Relaxed point defects in ThAl4C4 (P-3m1)

Each is one defect in a periodic cell, named by the atoms that it adds and removes. Nearby atoms may have rearranged, and its site needn't be the most stable one. Unless it was free, the lattice is the bulk crystal's, which may come from another functional.

One Al vacancy (Al35C36Th9), relaxed in r2SCAN:
80
Lattice="-10.421 0 0 5.2105 -9.0248 0 15.6315 -9.0248 11.3646" pbc="T T T"
Th 0.014 -6.009 0.044
Th -8.671 -2.981 0.021
Th -1.748 -8.975 0.077
Th -5.165 -8.869 0.073
C 0.042 -9.964 1.602
C 3.544 -10.022 1.613
C 1.747 -7.009 1.636
C -3.455 -4.06 1.583
C 0.022 -3.999 1.614
C 3.509 -4.012 1.609
C 6.972 -10.025 1.677
C -1.709 -7.01 1.67
C 5.223 -7.015 1.894
Al 5.239 -11.019 2.524
Al 0.027 -8.006 2.531
Al 3.417 -8.04 2.507
Al -5.208 -4.968 2.527
Al -1.749 -5.033 2.527
Al 1.778 -5.02 2.518
Al -3.442 -1.997 2.495
Al 3.472 -2.017 2.535
Al -3.402 -8.041 2.557
Al 5.18 -7.05 4.286
C 1.719 -11.068 4.426
C 5.215 -11.055 4.456
C 8.686 -11.047 4.466
C 3.443 -8.052 4.468
C -0.025 -8.029 4.462
C 6.913 -8.028 4.527
C 5.195 -5.058 4.504
C -1.749 -5.023 4.469
C 1.737 -5.01 4.455
Al 3.469 -10.09 4.746
Al 6.941 -10.051 4.776
Al -0.002 -10.037 4.755
Al -1.758 -7.02 4.782
Al 1.698 -7.001 4.753
Al -3.488 -4.046 4.782
Al -0.005 -4.033 4.756
Al 3.467 -4.027 4.787
Al 5.193 -11.065 6.549
Al 3.34 -8.12 6.5
Al 10.394 -14.078 6.601
Al 6.939 -14.041 6.57
Al 13.879 -14.036 6.583
Al 12.126 -11.07 6.573
Al 8.706 -11.049 6.574
Al 6.931 -8.06 6.62
Al 10.4 -8.048 6.551
C 3.447 -10.092 6.848
C 5.202 -13.057 6.903
C 8.686 -13.067 6.919
C 12.122 -13.087 6.918
C 6.935 -10.058 6.903
C 10.419 -10.04 6.882
C 1.697 -7.022 6.856
C 8.647 -7.026 6.916
C 5.092 -7.137 7.339
C 4.452 -7.495 8.434
Al 6.868 -15.966 8.773
Al 14.119 -15.924 8.814
Al 5.226 -13.041 8.843
Al 6.95 -10.283 8.807
Al 3.519 -10.138 8.772
Al 10.433 -9.976 8.818
Al 8.724 -13.018 8.865
Al 12.146 -13.041 8.866
C 3.603 -7.989 9.378
C 6.985 -14.037 9.748
C 5.215 -11.029 9.717
C 8.691 -10.999 9.739
C 12.206 -10.97 9.725
C 10.478 -7.987 9.701
C 13.894 -14.035 9.752
C 10.449 -13.873 9.901
Th 17.473 -17.969 11.296
Th 8.774 -15.068 11.298
Th 10.448 -11.94 11.35
Th 12.082 -15.112 11.351
Th 13.922 -12.014 11.357
